Relaxed structures from a DFT study of SiClN(CH3)2 adsorbed on Si-terminated hexagonal MoSi2(10-11)

They can include metastable forms and reference structures, such as a clean host or a free molecule. Learned potentials proposed many of the starting structures, and made any amorphous part.

A slab (C2ClH6Mo18NSi43), relaxed in rev-vdW-DF2 with the first 27 atoms held:
71
Lattice="10.3614 0 0 -1.1248 10.3002 0 0 0 22.5" pbc="T T F"
Si 4.466 0.665 6
Si 9.451 2.389 6.018
Si 7.545 4.098 6
Si 2.169 5.822 6.018
Si 0.262 7.532 6
Si 5.248 9.255 6.018
Si 1.502 1.751 6.596
Si 4.58 5.184 6.596
Si 7.659 8.617 6.596
Si 7.383 1.099 7.139
Mo 5.476 2.832 7.148
Si 0.1 4.532 7.139
Mo 8.555 6.265 7.148
Si 3.179 7.965 7.139
Mo 1.273 9.699 7.148
Mo 9.818 0.487 7.717
Mo 2.536 3.92 7.717
Mo 5.614 7.354 7.717
Si 3.408 1.566 8.296
Mo 8.417 3.292 8.287
Si 6.487 4.999 8.296
Mo 1.134 6.726 8.287
Si -0.796 8.433 8.296
Mo 4.213 10.159 8.287
Si 0.491 2.657 8.839
Si 3.57 6.09 8.839
Si 6.649 9.524 8.839
Si 1.392 0.376 9.366
Si 6.373 2.101 9.428
Si 4.451 3.804 9.351
Si 9.433 5.521 9.422
Si 7.554 7.232 9.362
Si 2.16 8.974 9.415
Si 8.774 1.48 10.07
Si 1.479 4.91 10.078
Si 4.561 8.334 10.072
Mo 2.342 2.557 10.483
Mo 5.431 5.97 10.534
Mo 8.503 9.428 10.472
Si 4.282 0.829 10.568
Si 0.076 7.708 10.568
Si 7.333 4.249 10.703
Mo 6.711 0.171 11.19
Mo 9.787 3.635 11.165
Mo 2.488 7.075 11.157
Mo 5.199 3.004 11.606
Mo 8.36 6.523 11.604
Mo 1.06 9.921 11.605
Si 0.314 1.295 11.83
Si 3.363 4.716 11.835
Si 6.487 8.164 11.774
Si 0.383 5.849 12.215
Si 3.46 9.295 12.236
Si 7.622 2.317 12.363
Si 3.149 1.71 12.819
Si 1.508 3.482 12.84
Si 4.424 6.964 12.815
Si -0.924 8.601 12.819
Si 7.712 10.289 12.798
Si 6.419 5.703 12.991
Si 5.767 3.622 13.89
N 7.369 2.711 14.318
H 8.699 4.366 14.404
H 6.278 0.903 14.604
C 8.455 3.469 14.988
C 7.054 1.493 15.114
H 9.351 2.832 15.058
H 7.96 0.879 15.225
Cl 4.802 3.803 15.739
H 8.13 3.761 15.998
H 6.688 1.796 16.106

A slab (C2ClH6Mo18NSi43), relaxed in rev-vdW-DF2 with the first 27 atoms held:
71
Lattice="10.3614 0 0 -1.1248 10.3002 0 0 0 22.5" pbc="T T F"
Si 4.466 0.665 6
Si 9.451 2.389 6.018
Si 7.545 4.098 6
Si 2.169 5.822 6.018
Si 0.262 7.532 6
Si 5.248 9.255 6.018
Si 1.502 1.751 6.596
Si 4.58 5.184 6.596
Si 7.659 8.617 6.596
Si 7.383 1.099 7.139
Mo 5.476 2.832 7.148
Si 0.1 4.532 7.139
Mo 8.555 6.265 7.148
Si 3.179 7.965 7.139
Mo 1.273 9.699 7.148
Mo 9.818 0.487 7.717
Mo 2.536 3.92 7.717
Mo 5.614 7.354 7.717
Si 3.408 1.566 8.296
Mo 8.417 3.292 8.287
Si 6.487 4.999 8.296
Mo 1.134 6.726 8.287
Si -0.796 8.433 8.296
Mo 4.213 10.159 8.287
Si 0.491 2.657 8.839
Si 3.57 6.09 8.839
Si 6.649 9.524 8.839
Si 1.389 0.364 9.369
Si 6.37 2.104 9.428
Si 4.469 3.806 9.373
Si 9.442 5.525 9.421
Si 7.549 7.238 9.364
Si 2.158 8.96 9.438
Si 8.777 1.482 10.08
Si 1.493 4.91 10.085
Si 4.564 8.351 10.083
Mo 2.343 2.547 10.476
Mo 5.393 5.997 10.5
Mo 8.535 9.421 10.483
Si 4.285 0.849 10.56
Si 7.343 4.273 10.573
Si 0.049 7.64 10.579
Mo 6.737 0.196 11.177
Mo 9.777 3.627 11.18
Mo 2.475 7.089 11.27
Mo 5.253 3.054 11.613
Mo 8.325 6.476 11.58
Mo 1.091 9.905 11.626
Si 0.327 1.276 11.825
Si 3.372 4.713 11.837
Si 6.447 8.118 11.829
Si 7.645 2.45 12.238
Si 3.55 9.369 12.223
Si 0.332 5.702 12.385
Si 8.813 0.101 12.846
Si 3.236 1.724 12.831
Si 1.49 3.38 12.793
Si 6.308 5.164 12.826
Si 9.177 8.548 12.802
Si 4.58 6.915 12.884
Si 1.299 7.981 13.396
N 0.623 6.332 14.222
H 2.666 5.726 14.46
H 8.899 6.673 14.566
C 1.72 5.705 15.014
C -0.573 6.329 15.107
H 1.456 4.66 15.237
Cl 2.072 8.826 15.187
H 9.605 5.299 15.452
H 1.845 6.263 15.951
H -0.385 6.979 15.975

A slab (C2ClH6Mo18NSi43), relaxed in rev-vdW-DF2 with the first 27 atoms held:
71
Lattice="10.3614 0 0 -1.1248 10.3002 0 0 0 22.5" pbc="T T F"
Si 4.466 0.665 6
Si 9.451 2.389 6.018
Si 7.545 4.098 6
Si 2.169 5.822 6.018
Si 0.262 7.532 6
Si 5.248 9.255 6.018
Si 1.502 1.751 6.596
Si 4.58 5.184 6.596
Si 7.659 8.617 6.596
Si 7.383 1.099 7.139
Mo 5.476 2.832 7.148
Si 0.1 4.532 7.139
Mo 8.555 6.265 7.148
Si 3.179 7.965 7.139
Mo 1.273 9.699 7.148
Mo 9.818 0.487 7.717
Mo 2.536 3.92 7.717
Mo 5.614 7.354 7.717
Si 3.408 1.566 8.296
Mo 8.417 3.292 8.287
Si 6.487 4.999 8.296
Mo 1.134 6.726 8.287
Si -0.796 8.433 8.296
Mo 4.213 10.159 8.287
Si 0.491 2.657 8.839
Si 3.57 6.09 8.839
Si 6.649 9.524 8.839
Si 1.391 0.383 9.379
Si 6.365 2.099 9.412
Si 4.477 3.799 9.367
Si 9.447 5.526 9.447
Si 7.534 7.22 9.375
Si 2.159 8.97 9.432
Si 8.76 1.476 10.03
Si 1.49 4.906 10.115
Si 4.579 8.33 10.073
Mo 2.376 2.559 10.472
Mo 5.441 5.971 10.475
Mo 8.495 9.406 10.489
Si 4.279 0.831 10.55
Si 7.366 4.244 10.565
Si 0.09 7.72 10.569
Mo 6.685 0.171 11.125
Mo 2.546 7.037 11.22
Mo 9.809 3.641 11.308
Mo 5.309 3.048 11.63
Mo 1.036 9.956 11.637
Si 3.468 4.715 11.702
Mo 8.369 6.449 11.664
Si 0.055 1.106 11.847
Si 6.487 8.135 11.868
Si 7.665 2.288 12.206
Si 3.458 9.315 12.22
Si 0.473 6.069 12.38
Si 1.354 2.817 12.815
Si 6.205 5.129 12.815
Si 4.645 6.925 12.85
Si 9.322 8.633 12.786
Si 3.419 1.703 12.853
Si 7.48 10.272 12.945
Si 9.059 4.691 13.453
N 0.139 5.703 14.29
H 1.91 4.492 14.374
H 8.975 7.101 14.846
C 1.267 5.088 15.034
Cl 8.364 3.742 15.228
C -0.418 6.737 15.21
H 0.284 7.578 15.308
H 1.887 5.891 15.464
H 0.883 4.441 15.838
H -0.571 6.269 16.195
